Relaxed crystal structures

NSe2Br3 (P21/m), relaxed in r2SCAN+D4:
{"group": "P2_1/m", "cell": {"a": 11.476, "b": 9.351, "c": 4.167, "beta": 122.58}, "sites": [["N", "2e", 0.2479, 0.25, 0.0025], ["Se", "4f", 0.1716, 0.4122, -0.0052], ["Br", "2e", 0.9635, 0.25, 0.9855], ["Br", "4f", 0.3424, 0.5524, -0.014]]}

NH3Se2Br2 (P-1), relaxed in r2SCAN+D4:
{"group": "P-1", "cell": {"a": 3.823, "b": 7.578, "c": 11.287, "alpha": 113.01, "beta": 81.1, "gamma": 102.48}, "sites": [["Se", "2i", 0.762, 0.69, 0.1462], ["Se", "2i", 0.251, -0.0735, 0.252], ["Br", "2i", 0.8323, 0.7387, -0.064], ["Br", "2i", -0.0886, 0.2145, 0.3888], ["N", "2i", 0.6302, 0.5911, 0.3204], ["H", "2i", 0.7186, 0.4618, 0.29], ["H", "2i", 0.7484, 0.6864, 0.4017], ["H", "2i", 0.3614, 0.5657, 0.3422]]}

Se2Br2·H2O (P-1), relaxed in r2SCAN+D4:
{"group": "P-1", "cell": {"a": 4.05, "b": 8.374, "c": 10.565, "alpha": 113.62, "beta": 69.65, "gamma": 108.09}, "sites": [["Se", "2i", 0.7705, 0.7002, 0.1493], ["Se", "2i", 0.1566, -0.0763, 0.2628], ["Br", "2i", 0.8697, 0.7388, -0.0766], ["Br", "2i", -0.14, 0.1753, 0.4002], ["O", "2i", 0.5806, 0.5461, 0.3563], ["H", "2i", 0.6548, 0.4357, 0.2914], ["H", "2i", 0.7508, 0.6013, 0.4146]]}

SeBrF (P21), relaxed in r2SCAN+D4:
{"group": "P2_1", "cell": {"a": 4.016, "b": 7.6, "c": 5.152, "beta": 103.2}, "sites": [["Se", "2a", 0.0506, 0.212, 0.0139], ["F", "2a", 0.2684, 0.0034, 0.0277], ["Br", "2a", 0.2096, 0.2701, 0.4709]]}

NH2Se2Br2 (P-1), relaxed in r2SCAN+D4:
{"group": "P-1", "cell": {"a": 7.206, "b": 10.147, "c": 4.789, "alpha": 74.57, "beta": 111.73, "gamma": 113.79}, "sites": [["Se", "2i", 0.947, 0.3069, 0.9367], ["Se", "2i", 0.1794, 0.2318, 0.3561], ["Br", "2i", 0.6291, 0.2007, 0.1228], ["Br", "2i", 0.2704, 0.4388, 0.6429], ["N", "2i", 0.1004, 0.0251, 1.108], ["H", "2i", -0.12, 0.0602, 0.7273], ["H", "2i", 0.215, 0.0561, 1.004]]}

NH2Se2Br2 (P-1), relaxed in r2SCAN+D4:
{"group": "P-1", "cell": {"a": 7.661, "b": 8.44, "c": 6.053, "alpha": 67.5, "beta": 114.51, "gamma": 117.34}, "sites": [["Se", "2i", 0.8809, 0.3055, 0.0773], ["Se", "2i", 0.1564, 0.2305, 0.3435], ["Br", "2i", 0.611, 0.1024, 0.2832], ["Br", "2i", 0.2736, 0.4101, 0.6578], ["N", "2i", 0.0906, 0.0233, 0.0982], ["H", "2i", 0.8953, 0.0945, 0.7742], ["H", "2i", 0.2125, 0.0895, 0.027]]}

NH2Se2Br2 (P-1), relaxed in r2SCAN:
{"group": "P-1", "cell": {"a": 7.736, "b": 8.583, "c": 6.16, "alpha": 67.68, "beta": 113.45, "gamma": 116.9}, "sites": [["Se", "2i", 0.8804, 0.302, 0.081], ["Se", "2i", 0.1504, 0.2285, 0.3358], ["Br", "2i", 0.6131, 0.1029, 0.283], ["Br", "2i", 0.2633, 0.401, 0.6464], ["N", "2i", 0.089, 0.0237, 0.0943], ["H", "2i", 0.8963, 0.0916, 0.7805], ["H", "2i", 0.2083, 0.0886, 0.0212]]}

NH2Se2Br2 (P-1), relaxed in r2SCAN+D4:
{"group": "P-1", "cell": {"a": 6.173, "b": 4.743, "c": 10.779, "alpha": 96.89, "beta": 82.23, "gamma": 93.35}, "sites": [["Se", "2i", 0.5796, 1.0333, 0.3082], ["Se", "2i", 0.6211, 0.2359, 0.1272], ["Br", "2i", 0.7823, 0.3312, 0.4488], ["Br", "2i", 0.2637, 0.5284, 0.1664], ["N", "2i", 0.9401, -0.0155, 0.0596], ["H", "2i", 0.0395, 0.0474, 0.1271], ["H", "2i", -0.109, 0.7762, 0.0628]]}

NH2Se3Br2 (P-1), relaxed in r2SCAN+D4:
{"group": "P-1", "cell": {"a": 6.132, "b": 4.855, "c": 12.819, "alpha": 80.29, "beta": 89.8, "gamma": 99.93}, "sites": [["Se", "2i", 0.7196, 0.9244, 0.2723], ["Se", "2i", 0.6777, 0.1847, 0.1042], ["Se", "2i", 0.9546, 0.2193, 0.3614], ["Br", "2i", 0.704, 0.3537, 0.4766], ["Br", "2i", 0.3519, 0.4048, 0.1568], ["N", "2i", 0.9614, 0.9645, 0.0535], ["H", "2i", 0.0902, 1.0205, 0.1007], ["H", "2i", 0.9049, 0.7506, 0.071]]}

NH2Se3Br2 (P-1), relaxed in r2SCAN+D4:
{"group": "P-1", "cell": {"a": 7.681, "b": 9.501, "c": 4.963, "alpha": 101.08, "beta": 95.03, "gamma": 93.84}, "sites": [["Se", "2i", 0.0293, 0.3447, 0.2725], ["Se", "2i", 0.198, 0.186, 0.4774], ["Se", "2i", 0.8028, 0.3896, 0.5673], ["Br", "2i", 0.6712, 0.1322, 0.4144], ["Br", "2i", 0.3536, 0.3557, 0.876], ["N", "2i", 0.0663, 0.9935, 0.1043], ["H", "2i", 0.9805, 0.0791, 0.7862], ["H", "2i", 0.171, 0.9538, 1.0105]]}
